Relaxed structures: I4/mmm Rb2HgO2(001) on Pm-3m BaSnO3(100)

1 cell of Rb2HgO2(001) on 1 of BaSnO3(100), with [100] along [010]; the film is strained by +0.9% and +0.9% in the plane and −0.3% along its normal. The learned potential PET-MAD placed the film on the substrate, for up to three pairs of terminations. DFT then relaxed up to 6 Å on each side of the interface, with the rest of the substrate held and the rest of the film rigid, and the same atoms of each slab alone.

The interface (5 Ba, 3 Hg, 21 O, 6 Rb and 5 Sn atoms), relaxed in r2SCAN+rVV10:
40
Lattice="4.1233 0 0 0 4.1233 0 0 0 53.76" pbc="T T F"
O 2.059 2.06 7.24
Ba 0.001 4.122 7.364
O 0 2.06 9.3
Sn 2.061 2.059 9.279
O 2.062 4.122 9.301
O 2.061 2.062 11.35
Ba 4.121 4.12 11.379
O 2.062 0 13.413
O 0 2.062 13.413
Sn 2.062 2.062 13.413
Ba 0 0 15.475
O 2.062 2.062 15.475
O 2.062 0 17.536
O 0 2.062 17.536
Sn 2.062 2.062 17.536
Ba 0 0 19.598
O 2.062 2.062 19.598
O 2.062 0 21.656
O 0.001 2.061 21.656
Sn 2.062 2.061 21.655
O 2.063 2.061 23.716
Ba 0.001 4.122 23.713
O 0.002 2.061 25.745
O 2.063 4.122 25.745
Sn 2.063 2.06 25.766
Rb 0.002 4.122 27.697
O 2.055 2.077 27.935
Hg 2.083 2.021 29.891
O 2.101 1.985 31.852
Rb 0.035 4.056 32.228
Rb 2.096 1.994 34.585
O 0.035 4.056 34.977
Hg 0.035 4.055 36.962
O 0.035 4.056 38.947
Rb 2.096 1.994 39.339
Rb 0.035 4.056 41.695
O 2.096 1.994 42.088
Hg 2.099 1.997 44.056
O 2.102 1.998 46.026
Rb 0.038 4.058 46.488

The strained slab of I4/mmm Rb2HgO2(001) alone (3 Hg, 6 O and 6 Rb atoms), relaxed in r2SCAN+rVV10:
15
Lattice="4.1233 0 0 0 4.1233 0 0 0 33.6" pbc="T T F"
Rb 0.05 4.051 7.333
O 2.113 1.991 7.739
Hg 2.11 1.987 9.706
O 2.108 1.983 11.673
Rb 0.047 4.045 12.073
Rb 2.108 1.983 14.429
O 0.047 4.045 14.822
Hg 0.047 4.045 16.806
O 0.047 4.045 18.791
Rb 2.108 1.983 19.184
Rb 0.047 4.045 21.54
O 2.108 1.984 21.933
Hg 2.111 1.986 23.901
O 2.114 1.988 25.871
Rb 0.05 4.048 26.332

The interface (5 Ba, 3 Hg, 21 O, 6 Rb and 5 Sn atoms), relaxed in r2SCAN+rVV10:
40
Lattice="4.1233 0 0 0 4.1233 0 0 0 53.76" pbc="T T F"
Sn 2.06 2.06 6.974
O 4.122 2.059 6.956
O 2.064 4.122 6.956
Ba 4.122 4.12 8.947
O 2.062 2.061 9.001
O 0.001 2.061 11.057
Sn 2.062 2.06 11.063
O 2.064 4.122 11.057
Ba 0 0 13.117
O 2.062 2.062 13.117
O 2.062 0 15.179
O 0 2.062 15.179
Sn 2.062 2.062 15.179
Ba 0 0 17.241
O 2.062 2.062 17.241
O 2.062 0 19.302
O 0 2.062 19.302
Sn 2.062 2.062 19.302
Ba 4.122 0 21.345
O 2.061 2.061 21.361
Sn 2.06 2.061 23.43
O 4.122 2.061 23.416
O 2.06 4.122 23.416
Ba 4.12 4.121 25.377
O 2.06 2.061 25.47
Rb 2.046 2.052 28.058
O 4.109 4.114 28.206
Hg 4.105 4.105 30.172
O 4.101 4.095 32.139
Rb 2.04 2.032 32.524
Rb 4.102 4.094 34.88
O 2.04 2.032 35.273
Hg 2.04 2.032 37.257
O 2.04 2.032 39.242
Rb 4.102 4.094 39.635
Rb 2.04 2.032 41.991
O 4.102 4.094 42.383
Hg 4.104 4.096 44.352
O 4.107 4.098 46.322
Rb 2.043 2.035 46.783
